Relaxed structures: I4/mmm In(101) on Pm-3m ThRh3(110)

10 cells of In(101) on 4 of ThRh3(110), with [1-3-1] along [1-10]; the film is strained by +1.0% and −1.4% in the plane and +0.6% along its normal. The learned potential PET-MAD placed the film on the substrate, for up to three pairs of terminations. DFT then relaxed up to 6 Å on each side of the interface, with the rest of the substrate held and the rest of the film rigid, and the same atoms of each slab alone.

The interface (In50Rh48Th16), relaxed in r2SCAN+rVV10:
114
Lattice="0 5.791 0 -16.3795 0 0 0 0 35.84" pbc="T T F"
Th -12.283 0 6.646
Th -8.188 0 6.646
Th -4.093 0 6.646
Th 0.002 0 6.646
Rh -12.285 2.888 6.704
Rh -8.19 2.888 6.704
Rh -4.095 2.888 6.704
Rh 0 2.888 6.704
Rh -14.333 1.409 7.96
Rh -10.238 1.409 7.96
Rh -6.143 1.409 7.96
Rh -2.049 1.409 7.96
Rh -14.332 4.369 7.958
Rh -10.237 4.369 7.958
Rh -6.142 4.369 7.958
Rh -2.047 4.369 7.958
Rh -12.287 0 9.447
Rh -8.192 0 9.447
Rh -4.097 0 9.447
Rh -0.002 0 9.447
Th -12.288 2.895 9.451
Th -8.194 2.895 9.451
Th -4.099 2.895 9.451
Th -0.004 2.895 9.451
Rh -14.333 1.446 10.914
Rh -10.238 1.446 10.914
Rh -6.144 1.446 10.914
Rh -2.049 1.446 10.914
Rh -14.333 4.338 10.914
Rh -10.238 4.338 10.914
Rh -6.143 4.338 10.914
Rh -2.048 4.338 10.914
Rh -12.289 2.891 12.313
Rh -8.186 2.891 12.321
Rh -0.011 2.891 12.31
Th -12.286 5.787 12.326
Th -8.18 5.787 12.327
Th -4.098 5.788 12.343
Th -0.008 5.787 12.342
Rh -4.084 2.892 12.355
Rh -14.329 1.448 13.78
Rh -2.059 1.442 13.842
Rh -10.238 1.451 13.773
Rh -6.137 1.465 13.787
Rh -14.33 4.334 13.782
Rh -10.238 4.327 13.771
Rh -6.136 4.317 13.787
Rh -2.058 4.344 13.842
Th -12.265 2.89 15.217
Th -0.014 2.893 15.156
Rh -12.321 5.784 15.193
Rh -8.212 5.784 15.173
Rh -4.024 5.789 15.222
Rh -0.021 5.789 15.226
Th -8.222 2.891 15.253
Th -4.065 2.895 15.298
Rh -10.262 1.333 16.615
Rh -14.309 1.412 16.64
Rh -6.191 1.355 16.564
Rh -14.313 4.361 16.647
Rh -10.264 4.443 16.616
Rh -6.183 4.43 16.565
Rh -1.973 1.374 16.92
Rh -1.971 4.421 16.931
In -4.32 0.005 17.847
In -16.104 5.782 17.893
In -12.303 5.785 17.899
In -8.195 5.788 17.883
In 0 2.886 18.378
In -13.233 2.891 18.624
In -9.961 2.887 18.713
In -6.57 2.898 18.665
In -3.319 2.913 18.705
In -2.016 0.06 19.548
In -10.201 5.72 20.493
In -7.173 5.643 20.938
In -13.207 5.593 21.064
In -14.996 2.607 21.162
In -11.724 2.727 21.315
In -8.378 2.74 21.313
In -5.102 2.735 21.266
In -1.747 2.767 21.364
In -16.23 5.515 21.424
In -4.198 5.662 21.391
In -13.301 1.532 23.963
In -10.025 1.532 23.963
In -6.749 1.532 23.963
In -3.473 1.532 23.963
In -0.197 1.532 23.963
In -14.939 4.428 23.963
In -11.663 4.428 23.963
In -8.387 4.428 23.963
In -5.111 4.428 23.963
In -1.835 4.428 23.963
In -14.916 0.57 26.608
In -11.64 0.57 26.608
In -8.365 0.57 26.608
In -5.089 0.57 26.608
In -1.813 0.57 26.608
In -13.278 3.466 26.608
In -10.002 3.466 26.608
In -6.727 3.466 26.608
In -3.451 3.466 26.608
In -0.175 3.466 26.608
In -14.896 2.508 29.322
In -11.621 2.508 29.322
In -8.345 2.508 29.322
In -5.069 2.508 29.322
In -1.793 2.508 29.322
In -13.258 5.404 29.322
In -9.983 5.404 29.322
In -6.707 5.404 29.322
In -3.431 5.404 29.322
In -0.155 5.404 29.322

The strained slab of I4/mmm In(101) alone (In50), relaxed in r2SCAN+rVV10:
50
Lattice="0 5.791 0 -16.3795 0 0 0 0 24" pbc="T T F"
In -14.953 0.583 6.584
In -11.678 0.582 6.593
In -8.401 0.583 6.594
In -5.128 0.584 6.593
In -1.852 0.588 6.602
In -13.317 3.479 6.588
In -10.04 3.479 6.598
In -6.764 3.479 6.593
In -3.49 3.482 6.598
In -0.214 3.483 6.597
In -13.308 5.362 9.35
In -14.948 2.467 9.35
In -11.676 2.468 9.354
In -8.398 2.47 9.356
In -5.122 2.469 9.354
In -1.845 2.477 9.356
In -10.034 5.367 9.353
In -6.758 5.364 9.353
In -3.481 5.37 9.356
In -0.199 5.37 9.354
In -13.31 1.518 11.994
In -10.034 1.518 11.994
In -6.758 1.518 11.994
In -3.482 1.518 11.994
In -0.206 1.518 11.994
In -14.948 4.413 11.994
In -11.672 4.413 11.994
In -8.396 4.413 11.994
In -5.12 4.413 11.994
In -1.844 4.413 11.994
In -14.926 0.555 14.639
In -11.65 0.555 14.639
In -8.374 0.555 14.639
In -5.098 0.555 14.639
In -1.822 0.555 14.639
In -13.288 3.451 14.639
In -10.012 3.451 14.639
In -6.736 3.451 14.639
In -3.46 3.451 14.639
In -0.184 3.451 14.639
In -14.906 2.494 17.353
In -11.63 2.494 17.353
In -8.354 2.494 17.353
In -5.078 2.494 17.353
In -1.802 2.494 17.353
In -13.268 5.389 17.353
In -9.992 5.389 17.353
In -6.716 5.389 17.353
In -3.44 5.389 17.353
In -0.164 5.389 17.353

The interface (In50Rh48Th16), relaxed in r2SCAN+rVV10:
114
Lattice="0 5.791 0 -16.3795 0 0 0 0 38.4" pbc="T T F"
Rh -14.333 1.17 7.529
Rh -10.238 1.17 7.529
Rh -6.143 1.17 7.529
Rh -2.048 1.17 7.529
Th -16.376 3.034 8.428
Th -12.281 3.034 8.428
Th -8.186 3.034 8.428
Th -4.091 3.034 8.428
Rh -12.287 0.074 8.663
Rh -8.192 0.074 8.663
Rh -4.097 0.074 8.663
Rh -0.002 0.074 8.663
Rh -14.333 4.336 9.94
Rh -10.238 4.336 9.94
Rh -6.143 4.336 9.94
Rh -2.048 4.336 9.94
Rh -14.333 1.533 10.091
Rh -10.238 1.533 10.091
Rh -6.143 1.533 10.091
Rh -2.048 1.533 10.091
Rh -12.287 2.902 11.417
Rh -8.192 2.902 11.417
Rh -4.097 2.902 11.417
Rh -0.002 2.902 11.417
Th -16.377 5.781 11.466
Th -12.282 5.781 11.466
Th -8.188 5.781 11.466
Th -4.093 5.781 11.466
Rh -14.332 1.448 12.876
Rh -10.237 1.448 12.876
Rh -6.142 1.448 12.876
Rh -2.047 1.448 12.876
Rh -14.332 4.343 12.876
Rh -10.237 4.343 12.876
Rh -6.142 4.343 12.876
Rh -2.047 4.343 12.876
Rh -16.373 0.034 14.333
Rh -12.285 0.03 14.312
Rh -8.197 0.033 14.332
Rh -4.095 0.028 14.31
Th -12.285 2.921 14.265
Th -8.174 2.922 14.321
Th -0.017 2.923 14.32
Th -4.095 2.921 14.36
Rh -14.311 4.391 15.734
Rh -10.258 4.39 15.736
Rh -14.331 1.506 15.785
Rh -10.238 1.503 15.782
Rh -6.169 1.475 15.822
Rh -2.023 1.477 15.822
Rh -6.189 4.382 15.821
Rh -2.003 4.386 15.821
Rh -12.282 2.955 17.084
Th -4.097 5.755 17.085
Th -16.207 0.084 17.212
Th -12.283 0.147 17.206
Th -8.363 0.079 17.213
Rh -16.372 2.982 17.253
Rh -8.205 2.979 17.256
Rh -4.094 2.992 17.327
Rh -14.223 4.035 18.452
Rh -10.349 4.038 18.462
In -6.089 1.925 18.648
In -2.108 1.92 18.657
Rh -6.285 4.628 18.73
Rh -1.898 4.625 18.727
In -12.29 2.782 19.85
In -16.103 3.122 20.019
In -8.467 3.119 20.034
In -4.091 4.029 20.136
In -14.042 0.123 20.289
In -10.511 0.129 20.292
In -7.273 0.186 20.777
In -0.914 0.181 20.775
In -3.814 1.903 22.489
In -10.423 2.046 22.753
In -13.666 2.065 22.783
In -12.171 4.879 22.819
In -7.042 2.252 22.937
In -5.473 4.926 22.945
In -0.571 2.219 22.951
In -2.436 4.777 23.004
In -8.98 4.876 23.003
In -15.35 4.959 22.977
In -15.472 1.199 25.58
In -12.196 1.199 25.58
In -8.92 1.199 25.58
In -5.644 1.199 25.58
In -2.368 1.199 25.58
In -13.834 4.094 25.58
In -10.558 4.094 25.58
In -7.282 4.094 25.58
In -4.006 4.094 25.58
In -0.73 4.094 25.58
In -13.811 0.236 28.225
In -10.535 0.236 28.225
In -7.26 0.236 28.225
In -3.984 0.236 28.225
In -0.708 0.236 28.225
In -15.449 3.132 28.225
In -12.173 3.132 28.225
In -8.897 3.132 28.225
In -5.622 3.132 28.225
In -2.346 3.132 28.225
In -13.791 2.175 30.939
In -10.515 2.175 30.939
In -7.24 2.175 30.939
In -3.964 2.175 30.939
In -0.688 2.175 30.939
In -15.429 5.07 30.939
In -12.153 5.07 30.939
In -8.878 5.07 30.939
In -5.602 5.07 30.939
In -2.326 5.07 30.939

The interface (In50Rh48Th16), relaxed in r2SCAN+rVV10:
114
Lattice="0 5.791 0 -16.3795 0 0 0 0 38.4" pbc="T T F"
Rh -14.332 1.321 7.667
Rh -10.237 1.321 7.667
Rh -6.143 1.321 7.667
Rh -2.048 1.321 7.667
Rh -14.332 4.458 7.671
Rh -10.237 4.458 7.671
Rh -6.143 4.458 7.671
Rh -2.048 4.458 7.671
Th -12.287 2.893 8.589
Th -8.192 2.893 8.589
Th -4.098 2.893 8.589
Th -0.003 2.893 8.589
Rh -12.285 0.003 8.878
Rh -8.19 0.003 8.878
Rh -4.095 0.003 8.878
Rh -0.001 0.003 8.878
Rh -14.334 1.501 10.308
Rh -10.239 1.501 10.308
Rh -6.144 1.501 10.308
Rh -2.05 1.501 10.308
Rh -14.33 4.287 10.31
Rh -10.235 4.287 10.31
Rh -6.14 4.287 10.31
Rh -2.045 4.287 10.31
Rh -12.285 2.898 11.697
Rh -8.19 2.898 11.697
Rh -4.095 2.898 11.697
Rh 0 2.898 11.697
Th -12.283 5.79 11.689
Th -8.188 5.79 11.689
Th -4.094 5.79 11.689
Th 0.001 5.79 11.689
Rh -14.322 1.449 13.131
Rh -2.066 1.45 13.148
Rh -10.252 1.45 13.144
Rh -6.129 1.452 13.133
Rh -14.32 4.338 13.133
Rh -10.255 4.341 13.148
Rh -6.13 4.34 13.133
Rh -2.064 4.34 13.15
Rh -8.219 0.004 14.544
Rh -0.028 5.784 14.548
Rh -4.091 0.01 14.608
Th -16.374 2.889 14.563
Th -12.278 2.883 14.65
Th -8.184 2.901 14.56
Rh -12.278 5.779 14.602
Th -4.086 2.907 14.655
Rh -14.355 1.34 15.974
Rh -6.164 1.4 15.991
Rh -14.351 4.386 15.99
Rh -6.167 4.448 15.978
Rh -10.211 1.438 16.052
Rh -2.011 1.463 16.076
Rh -10.21 4.322 16.08
Rh -2.021 4.349 16.065
Th -8.178 0.021 17.371
Th -3.979 0.053 17.389
Th -12.174 5.741 17.382
Th -16.361 5.767 17.379
Rh -8.28 2.888 17.631
Rh -0.086 2.902 17.645
In -13.792 2.801 18.082
In -5.606 2.98 18.083
Rh -11.072 2.814 18.255
Rh -2.884 2.941 18.251
In -1.005 1.804 19.978
In -9.208 3.979 19.975
In -10.661 1.058 20.242
In -7.336 1.556 20.213
In -15.482 4.25 20.218
In -2.463 4.684 20.253
In -4.128 1.734 20.425
In -12.319 4.063 20.409
In -15.617 0.442 22.593
In -5.81 0.433 22.714
In -7.423 3.416 22.682
In -12.414 0.358 22.786
In -9.033 0.398 22.788
In -13.992 3.138 22.802
In -0.85 3.348 22.783
In -2.438 0.525 22.89
In -10.623 3.261 22.892
In -4.238 3.493 22.885
In -15.584 2.528 25.511
In -12.308 2.528 25.511
In -9.032 2.528 25.511
In -5.756 2.528 25.511
In -2.48 2.528 25.511
In -13.946 5.424 25.511
In -10.67 5.424 25.511
In -7.394 5.424 25.511
In -4.118 5.424 25.511
In -0.842 5.424 25.511
In -13.924 1.566 28.156
In -10.648 1.566 28.156
In -7.372 1.566 28.156
In -4.096 1.566 28.156
In -0.82 1.566 28.156
In -15.562 4.462 28.156
In -12.286 4.462 28.156
In -9.01 4.462 28.156
In -5.734 4.462 28.156
In -2.458 4.462 28.156
In -15.542 0.609 30.87
In -12.266 0.609 30.87
In -8.99 0.609 30.87
In -5.714 0.609 30.87
In -2.438 0.609 30.87
In -13.904 3.505 30.87
In -10.628 3.505 30.87
In -7.352 3.505 30.87
In -4.076 3.505 30.87
In -0.8 3.505 30.87
